Relaxed crystal structures

Na5AuO3 (C2/m), relaxed in r2SCAN:
{"group": "C2/m", "cell": {"a": 5.674, "b": 5.835, "c": 8.489, "beta": 104.52}, "sites": [["Na", "2a", 0, 0, 0], ["Na", "8j", 0.1854, 0.2544, 0.3359], ["Au", "2b", 0, 0.5, 0], ["O", "2c", 0, 0, 0.5], ["O", "4i", 0.3712, 0, 0.2005]]}

NaAgO (I4/mmm), relaxed in r2SCAN:
{"group": "I4/mmm", "cell": {"a": 9.427, "c": 4.599}, "sites": [["Na", "8i", 0.3406, 0, 0], ["Ag", "8h", 0.342, 0.342, 0], ["O", "8j", 0.1903, 0.5, 0]]}
